Relaxed structures from a DFT study of a regular Si-Si bond near the interface of Si4O5N2 on Si(001)

They can include metastable forms and reference structures, such as a clean host or a free molecule. Learned potentials proposed many of the starting structures, and made any amorphous part.

A reaction's end (H8N22O55Si154), relaxed in r2SCAN:
239
Lattice="11.5491 0 0 0 11.5491 0 -0.5436 -0.5228 28.8671" pbc="T T T"
O 10.911 7.298 0.156
O 0.399 11.343 0.291
O 3.309 11.319 0.318
Si 10.304 11.415 0.488
Si 2.199 3.554 0.635
Si 9.299 3.845 0.575
O 5.159 6.022 0.585
Si 4.577 7.531 0.647
Si 4.951 11.249 0.621
Si 5.206 3.285 0.816
Si 9.467 7.444 0.997
Si 2.276 7.582 1.006
Si 1.849 11.345 1.111
Si 9.564 1.784 1.803
O 5.559 8.068 1.832
Si 5.476 5.233 2.031
Si 1.792 5.517 2.006
Si 9.553 9.576 1.952
Si 5.491 1.456 2.124
Si 1.84 1.823 2.217
Si 9.371 5.516 2.23
Si 5.538 9.658 2.282
Si 1.822 9.416 2.371
Si 7.588 1.713 3.256
Si 11.358 1.851 3.401
Si 7.387 5.601 3.418
Si 11.405 5.55 3.415
Si 7.62 9.646 3.385
Si 3.648 5.549 3.493
Si 11.341 9.446 3.503
Si 3.7 1.717 3.618
Si 3.692 9.557 3.733
Si 7.501 3.641 4.728
Si 7.5 7.603 4.701
Si 7.588 -0.073 4.813
Si 11.385 3.695 4.847
Si 11.36 7.487 4.8
Si 11.369 11.439 4.774
Si 3.704 3.676 4.905
Si 3.7 7.5 4.862
Si 3.648 11.441 5.043
Si 9.414 7.518 6.126
Si 1.751 3.672 6.227
Si 5.649 3.659 6.209
Si 9.423 3.692 6.151
Si 1.739 7.52 6.176
Si 5.641 7.54 6.175
Si 1.673 11.424 6.245
Si 5.665 11.415 6.218
Si 9.484 11.433 6.185
Si 5.656 5.612 7.547
Si 9.427 5.617 7.533
Si 1.715 9.46 7.523
Si 5.621 9.463 7.54
Si 9.453 9.463 7.497
Si 1.732 1.771 7.604
Si 5.638 1.756 7.592
Si 9.466 1.787 7.558
Si 1.751 5.616 7.57
Si 3.688 1.741 8.914
Si 7.556 1.755 8.938
Si 11.373 1.77 8.949
Si 3.705 5.618 8.91
Si 7.543 5.614 8.943
Si 11.362 5.618 8.92
Si 3.654 9.478 8.859
Si 7.545 9.461 8.892
Si 11.365 9.468 8.893
Si 3.669 7.581 10.248
Si -0.166 -0.176 10.294
Si 3.67 -0.186 10.269
Si 7.543 -0.184 10.283
Si -0.165 3.683 10.29
Si 3.694 3.663 10.258
Si 7.538 3.675 10.284
Si -0.164 7.572 10.268
Si 7.546 7.561 10.28
Si 5.594 -0.162 11.621
Si 1.78 3.642 11.633
Si 9.458 3.632 11.629
Si 5.606 3.682 11.631
Si 5.593 7.647 11.603
Si 9.479 7.577 11.635
Si 1.77 -0.191 11.668
Si 9.461 -0.205 11.657
Si 1.757 7.542 11.651
Si 9.521 5.597 12.875
Si 5.538 5.691 12.86
Si 1.745 1.729 13.044
Si 5.571 1.739 12.996
Si 9.419 1.706 13.014
Si 1.762 5.569 12.965
Si 1.814 9.449 13.07
Si 5.665 9.539 13.069
Si 9.486 9.46 13.086
Si 7.532 5.763 14.035
Si -0.171 5.4 14.305
Si 3.683 5.69 14.328
Si -0.219 1.587 14.375
Si 7.476 1.707 14.376
Si 3.684 1.795 14.413
Si -0.115 9.334 14.432
Si 3.764 9.512 14.455
Si 7.583 9.619 14.51
Si 7.306 3.848 15.273
Si 0.011 7.3 15.641
Si 7.599 7.539 15.577
Si 3.625 3.78 15.72
Si 3.734 -0.099 15.819
Si 11.195 3.447 15.758
Si 3.834 7.577 15.8
Si -0.18 11.243 15.815
Si 7.621 -0.021 16.065
Si 9.037 3.839 16.737
Si 5.614 4.454 16.797
Si 9.55 7.071 16.773
Si 5.833 6.812 16.911
H 1.705 1.626 16.983
Si 1.62 3.935 16.97
H 1.207 5.398 16.953
Si 1.737 0.125 17.051
Si 1.923 7.209 17.123
Si 5.57 -0.038 17.323
N 9.289 5.407 17.395
Si 9.684 -0.052 17.48
O 8.288 2.747 17.782
O 1.295 8.353 18.146
O 2.724 6.208 18.236
O 5.33 10.122 18.231
O 6.037 3.966 18.344
N 5.635 1.354 18.439
N 9.754 7.616 18.429
O 10.251 1.11 18.535
O 1.926 3.511 18.51
O 6.247 6.987 18.503
O 9.464 10.226 18.466
Si 6.887 2.606 18.611
H 3.445 6.651 18.702
Si 9.665 5.982 18.939
Si 1.818 -0.002 19.418
O 11.097 5.415 19.437
Si 9.375 8.93 19.429
N 3.541 -0.073 19.636
O 3.368 8.707 19.63
Si 4.401 9.968 19.582
Si 1.728 8.522 19.703
Si 4.528 1.342 19.807
Si 7.114 7.062 19.881
N 1.01 1.494 20.029
N 7.782 8.663 20.017
Si 10.831 1.34 20.055
O 7.39 2.332 20.116
Si 1.902 3.032 20.051
N 8.45 5.907 20.119
N 1.16 10.1 20.173
N 3.469 2.54 20.595
O 1.255 7.185 20.581
O 7.543 -0.293 20.803
Si 0.425 5.737 20.765
O 10.35 9.058 20.776
O 5.399 9.718 20.829
O 10.118 2.545 20.882
O 1.344 4.353 20.923
H 6.116 6.835 20.927
O 10.511 0.037 20.951
Si 7.006 9.752 21.072
Si 7.04 1.194 21.241
Si -0.173 10.256 21.241
N 5.36 1.175 21.356
Si 9.004 5.653 21.725
N 10.745 5.886 22.006
H 2.899 0.531 22.107
Si 3.874 1.624 22.091
O 8.616 4.172 22.249
Si 9.244 2.687 22.267
O 7.991 1.663 22.461
O 8.095 6.714 22.545
O 7.316 9.287 22.607
O 0.433 10.432 22.742
Si 7.229 7.83 23.317
O 5.64 7.442 23.363
O 10.187 2.436 23.548
O 3.947 2.06 23.661
H 1.265 4.748 23.721
Si 10.963 6.177 23.699
O 10.81 7.763 24.056
Si 0.985 10.924 24.21
H 7.076 4.394 24.317
N 0.86 5.473 24.298
O 3.225 8.104 24.334
O 2.506 -0.055 24.375
O 9.65 5.554 24.444
O 0.071 0.599 24.723
Si 4.705 7.521 24.683
Si 3.578 1.046 24.923
N 7.838 7.757 24.917
Si 10.466 1.695 24.955
N 0.877 9.499 25.145
N 7.112 4.959 25.154
Si 8.387 6.093 25.309
Si 10.903 8.766 25.335
O 4.909 0.27 25.421
O 4.601 6.032 25.36
O 9.788 9.931 25.414
Si 2.197 8.515 25.544
O 9.18 0.935 25.584
N 5.378 8.621 25.821
O 10.927 2.836 25.987
Si 1.35 5.56 25.955
Si 7.059 8.834 26.034
N 7.269 10.555 26.02
O 3.029 1.956 26.142
Si 5.735 5.149 26.153
O 1.81 7.088 26.21
Si 8.895 11.026 26.23
O 2.481 4.479 26.382
Si 5.93 -0.079 26.651
O 10.869 7.925 26.711
O 2.964 9.389 26.656
N 5.101 3.677 26.782
N 8.871 6.155 26.936
Si 3.406 3.298 27.008
N 0.012 5.274 27.006
Si 4.457 9.103 27.173
O 6.489 1.301 27.294
Si -0.397 3.641 27.358
O 6.293 6.037 27.405
Si 10.458 6.521 27.419
O 7.457 8.382 27.55
O 9.233 11.021 27.821
Si 6.088 2.759 27.916
Si 7.626 6.794 27.941
N 5.105 10.539 27.881
O 0.739 2.833 28.167
O 4.376 7.887 28.216
O 7.456 3.441 28.447
O 9.925 3.64 28.38
H 1.214 7.309 28.519
N 3.199 2.994 28.723

A reaction's end (H8N22O55Si154), relaxed in HSE06:
239
Lattice="11.5491 0 0 0 11.5491 0 -0.5436 -0.5228 28.8671" pbc="T T T"
O 10.915 7.283 0.159
O 3.3 11.318 0.339
O 0.391 11.351 0.322
Si 10.3 11.416 0.519
Si 9.301 3.831 0.57
O 5.151 6.031 0.609
Si 4.941 11.249 0.628
Si 2.197 3.564 0.66
Si 4.574 7.539 0.672
Si 5.182 3.291 0.828
Si 9.475 7.444 0.998
Si 2.275 7.583 1.037
Si 1.844 11.35 1.133
Si 9.566 1.787 1.827
O 5.555 8.075 1.854
Si 5.467 5.238 2.047
Si 1.799 5.521 2.041
Si 9.556 9.573 1.97
Si 5.481 1.46 2.133
Si 1.843 1.829 2.238
Si 9.381 5.512 2.225
Si 5.533 9.665 2.296
Si 1.817 9.422 2.391
Si 7.581 1.718 3.265
Si 11.358 1.859 3.42
Si 7.393 5.599 3.421
Si 11.402 5.555 3.434
Si 7.618 9.649 3.394
Si 3.65 5.56 3.519
Si 11.338 9.451 3.525
Si 3.7 1.723 3.637
Si 3.689 9.566 3.747
Si 7.497 3.645 4.738
Si 7.499 7.606 4.707
Si 7.583 -0.068 4.82
Si 11.355 7.493 4.818
Si 11.364 11.447 4.787
Si 3.702 3.684 4.922
Si 11.379 3.701 4.866
Si 3.699 7.513 4.881
Si 3.642 11.448 5.058
Si 9.406 7.529 6.14
Si 9.477 -0.107 6.194
Si 1.747 3.681 6.24
Si 5.647 3.669 6.221
Si 9.413 3.697 6.166
Si 1.735 7.531 6.191
Si 5.643 7.554 6.188
Si 5.66 11.424 6.223
Si 1.667 11.433 6.257
Si 9.418 5.626 7.542
Si 1.709 9.473 7.536
Si 9.444 9.477 7.51
Si 1.724 1.779 7.614
Si 5.628 1.764 7.596
Si 9.455 1.79 7.573
Si 1.746 5.626 7.581
Si 5.65 5.625 7.554
Si 5.619 9.48 7.552
Si 3.68 1.751 8.921
Si 7.538 1.757 8.946
Si 3.7 5.632 8.916
Si 11.354 5.63 8.926
Si 3.65 9.495 8.869
Si 7.539 9.489 8.909
Si 11.357 9.485 8.903
Si 11.365 1.778 8.959
Si 7.534 5.629 8.95
Si -0.173 -0.162 10.311
Si 3.661 -0.17 10.283
Si 7.526 -0.162 10.321
Si -0.173 3.695 10.292
Si 3.686 3.676 10.258
Si 7.524 3.68 10.275
Si -0.174 7.587 10.27
Si 3.661 7.597 10.252
Si 7.533 7.583 10.278
Si 9.44 3.644 11.615
Si 1.773 3.66 11.632
Si 5.599 3.682 11.625
Si 9.463 7.609 11.625
Si 5.583 7.661 11.605
Si 1.765 -0.171 11.686
Si 5.566 -0.162 11.661
Si 9.458 -0.156 11.681
Si 1.748 7.561 11.65
Si 9.484 5.616 12.835
Si 5.536 5.693 12.837
Si 5.564 1.758 13.014
Si 1.756 5.59 12.956
Si 1.749 1.757 13.055
Si 9.445 1.761 13.051
Si 1.803 9.462 13.078
Si 5.616 9.521 13.109
Si 9.452 9.494 13.073
Si 7.515 5.772 14.027
Si -0.212 5.447 14.244
Si 3.696 5.671 14.299
Si -0.182 1.714 14.433
Si 7.482 1.723 14.377
Si 3.675 1.813 14.434
Si -0.151 9.418 14.4
Si 3.713 9.451 14.524
Si 7.558 9.624 14.51
Si 7.333 3.86 15.278
Si -0.111 7.364 15.536
Si 7.536 7.541 15.572
Si 3.608 3.811 15.74
Si -0.184 -0.23 15.8
Si 3.73 -0.104 15.809
Si -0.262 3.621 15.821
Si 3.74 7.462 15.866
Si 7.619 -0.015 16.054
Si 9.069 3.863 16.741
Si 5.622 4.449 16.78
Si 9.489 7.078 16.763
Si 5.791 6.795 16.933
Si 1.702 6.864 16.936
Si 1.745 0.184 17.018
H 1.728 1.682 17.006
Si 1.696 4.372 17.059
Si 5.57 -0.041 17.307
N 9.295 5.428 17.412
Si 9.683 -0.033 17.47
O 8.29 2.763 17.763
O 1.399 7.838 18.231
O 5.348 10.118 18.213
O 6.021 3.946 18.337
N 5.64 1.345 18.421
N 9.756 7.639 18.401
O 9.481 10.236 18.445
O 10.237 1.115 18.537
O 1.914 3.65 18.52
O 6.332 6.997 18.481
Si 6.893 2.595 18.592
Si 9.706 6.016 18.942
O 3.749 5.751 19.279
Si 1.838 -0.05 19.356
Si 9.396 8.945 19.411
H 4.317 5.002 19.479
O 11.135 5.465 19.46
N 3.553 -0.098 19.615
H 4.209 6.514 19.637
O 3.423 8.669 19.596
Si 4.425 9.952 19.56
Si 1.808 8.37 19.691
Si 4.531 1.325 19.783
Si 7.171 7.084 19.867
Si 10.863 1.309 20.041
N 1.038 1.475 19.961
Si 1.899 3.037 20.018
N 7.812 8.686 20.017
N 1.192 9.99 20.044
O 7.393 2.319 20.096
N 8.495 5.938 20.125
N 3.475 2.538 20.552
O 1.335 7.126 20.697
O 10.386 9.022 20.744
O 7.551 -0.29 20.828
Si 0.448 5.713 20.816
O 5.417 9.714 20.811
O 10.604 -0.022 20.907
O 10.139 2.477 20.907
H 6.154 6.853 20.901
O 1.306 4.292 20.962
Si 7.019 9.753 21.076
Si 7.035 1.198 21.232
Si -0.092 10.187 21.174
N 5.355 1.175 21.332
Si 9.019 5.655 21.732
N 10.75 5.882 22.031
H 2.883 0.543 22.074
Si 3.868 1.625 22.062
O 8.637 4.161 22.212
Si 9.245 2.672 22.268
O 7.971 1.677 22.455
O 8.082 6.693 22.552
O 7.309 9.267 22.605
O 0.549 10.366 22.663
Si 7.218 7.815 23.318
O 5.631 7.432 23.367
O 3.952 2.048 23.636
O 10.151 2.438 23.575
H 1.245 4.733 23.73
Si 10.954 6.17 23.72
O 10.796 7.75 24.085
Si 1.008 10.89 24.154
N 0.848 5.46 24.309
O 3.228 8.085 24.342
O 2.508 -0.051 24.359
H 7.081 4.371 24.35
O 9.634 5.546 24.446
O 0.043 0.546 24.612
Si 4.707 7.512 24.695
Si 3.584 1.046 24.907
Si 10.482 1.66 24.947
N 7.82 7.751 24.92
N 0.882 9.486 25.122
N 7.111 4.954 25.173
Si 8.379 6.094 25.314
O 4.907 0.266 25.418
O 4.611 6.029 25.377
Si 10.91 8.757 25.356
Si 2.195 8.495 25.544
O 9.786 9.906 25.464
O 9.213 0.912 25.617
N 5.371 8.62 25.831
O 11.008 2.769 25.985
Si 1.341 5.543 25.961
Si 7.051 8.834 26.04
N 7.267 10.555 26.037
O 3.044 1.962 26.124
Si 5.739 5.147 26.173
O 1.804 7.07 26.21
Si 8.897 11.012 26.265
O 2.473 4.469 26.388
Si 5.918 -0.083 26.656
O 10.899 7.911 26.727
O 2.953 9.365 26.661
N 5.098 3.68 26.801
N 8.874 6.169 26.935
Si 3.404 3.294 27.012
N -0.002 5.248 27.003
Si 4.446 9.098 27.183
O 6.463 1.298 27.304
Si -0.402 3.61 27.35
O 6.303 6.032 27.423
Si 10.463 6.51 27.423
O 7.451 8.381 27.552
Si 6.068 2.752 27.935
Si 7.634 6.799 27.943
N 5.087 10.538 27.885
O 9.218 11.012 27.857
O 0.709 2.842 28.221
O 4.37 7.897 28.242
O 9.873 3.586 28.308
O 7.423 3.422 28.5
H 1.215 7.287 28.545
N 3.184 2.996 28.726

A reaction's end (H8N22O55Si154), relaxed in HSE06:
239
Lattice="11.5491 0 0 0 11.5491 0 -0.5436 -0.5228 28.8671" pbc="T T T"
O 10.914 7.285 0.153
O 0.395 11.344 0.318
O 3.306 11.312 0.338
Si 10.303 11.412 0.512
Si 2.2 3.56 0.648
Si 9.301 3.832 0.578
O 5.161 6.027 0.607
Si 4.946 11.245 0.63
Si 4.579 7.534 0.672
Si 5.191 3.291 0.822
Si 9.475 7.44 0.993
Si 2.28 7.577 1.034
Si 1.848 11.344 1.129
Si 9.569 1.782 1.823
O 5.559 8.07 1.856
Si 5.473 5.234 2.046
Si 1.8 5.514 2.031
Si 9.559 9.569 1.964
Si 5.486 1.459 2.127
Si 1.847 1.825 2.229
Si 9.378 5.511 2.228
Si 5.537 9.66 2.297
Si 1.822 9.416 2.388
Si 7.586 1.711 3.261
Si 11.364 1.851 3.413
Si 11.406 5.548 3.425
Si 7.394 5.595 3.422
Si 7.624 9.643 3.392
Si 3.651 5.551 3.511
Si 11.342 9.444 3.518
Si 3.704 1.717 3.63
Si 3.693 9.559 3.747
Si 7.503 3.637 4.733
Si 7.504 7.599 4.704
Si 7.59 -0.074 4.817
Si 11.361 7.484 4.81
Si 11.371 11.439 4.782
Si 3.709 3.675 4.917
Si 11.387 3.695 4.858
Si 3.703 7.502 4.873
Si 3.65 11.443 5.055
Si 9.414 7.516 6.131
Si 1.754 3.672 6.234
Si 5.654 3.657 6.216
Si 9.423 3.691 6.156
Si 1.741 7.518 6.183
Si 5.646 7.538 6.18
Si 5.669 11.414 6.223
Si 9.485 11.433 6.19
Si 1.674 11.424 6.252
Si 9.428 5.616 7.536
Si 1.716 9.46 7.527
Si 5.624 9.461 7.542
Si 9.454 9.462 7.498
Si 1.734 1.77 7.608
Si 5.642 1.755 7.596
Si 9.468 1.787 7.562
Si 1.754 5.615 7.576
Si 5.658 5.611 7.551
Si 3.69 1.739 8.915
Si 7.559 1.755 8.941
Si 3.708 5.618 8.912
Si 7.545 5.614 8.945
Si 11.363 5.618 8.922
Si 3.657 9.477 8.859
Si 7.548 9.46 8.893
Si 11.365 9.468 8.893
Si 11.374 1.769 8.951
Si 3.671 7.581 10.247
Si -0.164 -0.176 10.293
Si 7.546 -0.185 10.281
Si -0.162 3.683 10.289
Si 3.697 3.662 10.256
Si 7.541 3.676 10.284
Si -0.163 7.573 10.266
Si 7.549 7.56 10.28
Si 3.671 11.362 10.267
Si 5.597 -0.16 11.616
Si 1.783 3.642 11.629
Si 9.461 3.631 11.626
Si 5.608 3.681 11.628
Si 1.758 7.544 11.648
Si 5.595 7.65 11.599
Si 9.482 7.577 11.633
Si 1.772 -0.191 11.665
Si 9.463 -0.208 11.653
Si 9.53 5.596 12.87
Si 5.539 5.692 12.851
Si 1.746 1.73 13.039
Si 5.571 1.74 12.992
Si 9.417 1.703 13.006
Si 1.766 5.571 12.958
Si 1.816 9.45 13.066
Si 5.673 9.542 13.06
Si 9.49 9.459 13.083
Si 7.535 5.763 14.018
Si -0.163 5.39 14.301
Si 3.687 5.696 14.319
Si -0.222 1.581 14.362
Si 7.477 1.706 14.367
Si 3.681 1.803 14.408
Si -0.112 9.33 14.429
Si 3.772 9.522 14.441
Si 7.587 9.621 14.505
Si 7.306 3.851 15.259
Si 0.017 7.292 15.634
Si 7.609 7.532 15.558
Si 11.193 3.435 15.746
Si 3.615 3.79 15.711
Si 3.732 -0.092 15.808
Si 3.855 7.588 15.78
Si -0.179 11.244 15.806
Si 7.619 -0.018 16.058
Si 9.034 3.839 16.726
Si 5.612 4.455 16.777
Si 9.552 7.059 16.764
H 1.706 1.636 16.949
Si 5.849 6.81 16.898
Si 1.737 0.138 17.038
Si 1.606 3.942 16.963
H 1.151 5.377 16.95
Si 1.936 7.258 17.092
Si 5.562 -0.03 17.315
N 9.293 5.402 17.392
Si 9.684 -0.049 17.472
O 8.277 2.742 17.758
O 1.322 8.393 18.124
O 2.694 6.216 18.182
O 5.323 10.133 18.221
O 6.031 3.962 18.32
N 5.625 1.36 18.425
N 9.742 7.616 18.414
O 9.462 10.221 18.443
O 10.245 1.101 18.538
O 1.925 3.504 18.496
O 6.27 6.99 18.485
Si 6.88 2.605 18.593
H 3.431 6.625 18.648
Si 9.658 5.987 18.936
Si 1.819 0.007 19.406
O 11.086 5.424 19.442
Si 9.377 8.934 19.414
N 3.54 -0.065 19.623
O 3.376 8.715 19.629
Si 4.402 9.98 19.574
Si 1.74 8.533 19.687
Si 4.523 1.351 19.795
Si 7.122 7.076 19.871
N 1.008 1.497 20.017
Si 1.897 3.037 20.039
N 7.788 8.675 20.012
Si 10.832 1.333 20.054
O 7.387 2.328 20.094
N 8.452 5.922 20.119
N 1.17 10.107 20.16
N 3.461 2.541 20.587
O 1.259 7.192 20.552
O 10.363 9.061 20.749
O 7.541 -0.287 20.818
Si 0.425 5.749 20.756
O 5.402 9.73 20.816
O 10.118 2.526 20.892
O 1.341 4.363 20.905
H 6.114 6.854 20.912
O 10.526 0.03 20.95
Si 7.005 9.757 21.07
Si 7.033 1.204 21.228
Si -0.159 10.251 21.229
N 5.356 1.187 21.337
Si 9.009 5.665 21.724
N 10.751 5.907 22.004
H 2.901 0.524 22.096
Si 3.87 1.622 22.079
O 8.637 4.179 22.236
Si 9.24 2.687 22.269
O 7.97 1.685 22.45
O 8.085 6.713 22.543
O 7.304 9.279 22.6
O 0.448 10.409 22.73
Si 7.218 7.827 23.314
O 5.632 7.442 23.367
O 10.158 2.426 23.564
O 3.951 2.048 23.65
H 1.273 4.771 23.708
Si 10.96 6.186 23.699
O 10.806 7.766 24.071
Si 0.987 10.913 24.199
H 7.078 4.39 24.327
N 0.85 5.472 24.299
O 3.227 8.092 24.346
O 2.498 -0.046 24.368
O 9.642 5.564 24.431
O 0.055 0.578 24.694
Si 4.707 7.516 24.693
Si 3.579 1.044 24.916
N 7.824 7.758 24.915
Si 10.463 1.677 24.959
N 0.882 9.494 25.144
N 7.116 4.959 25.16
Si 8.384 6.1 25.303
O 4.9 0.257 25.423
O 4.613 6.029 25.369
Si 10.909 8.763 25.35
O 9.787 9.916 25.453
O 9.19 0.919 25.61
Si 2.197 8.502 25.551
N 5.374 8.617 25.833
O 10.953 2.804 25.992
Si 1.344 5.549 25.954
Si 7.053 8.833 26.039
N 7.265 10.553 26.036
O 3.043 1.961 26.133
Si 5.744 5.148 26.162
O 1.807 7.074 26.211
Si 8.893 11.016 26.259
O 2.476 4.473 26.377
Si 5.917 -0.086 26.657
O 10.89 7.914 26.719
O 2.959 9.367 26.668
N 5.103 3.682 26.793
N 8.877 6.165 26.926
Si 3.407 3.3 27.008
N 0.004 5.258 27.001
Si 4.452 9.095 27.186
O 6.462 1.296 27.299
Si -0.403 3.626 27.358
O 6.306 6.029 27.414
Si 10.463 6.513 27.417
O 7.456 8.377 27.55
O 9.223 11.014 27.85
Si 6.075 2.753 27.926
Si 7.637 6.794 27.936
N 5.094 10.534 27.889
O 0.722 2.842 28.198
O 4.377 7.893 28.244
O 9.899 3.617 28.352
O 7.44 3.414 28.481
H 1.219 7.285 28.543
N 3.191 3.001 28.722
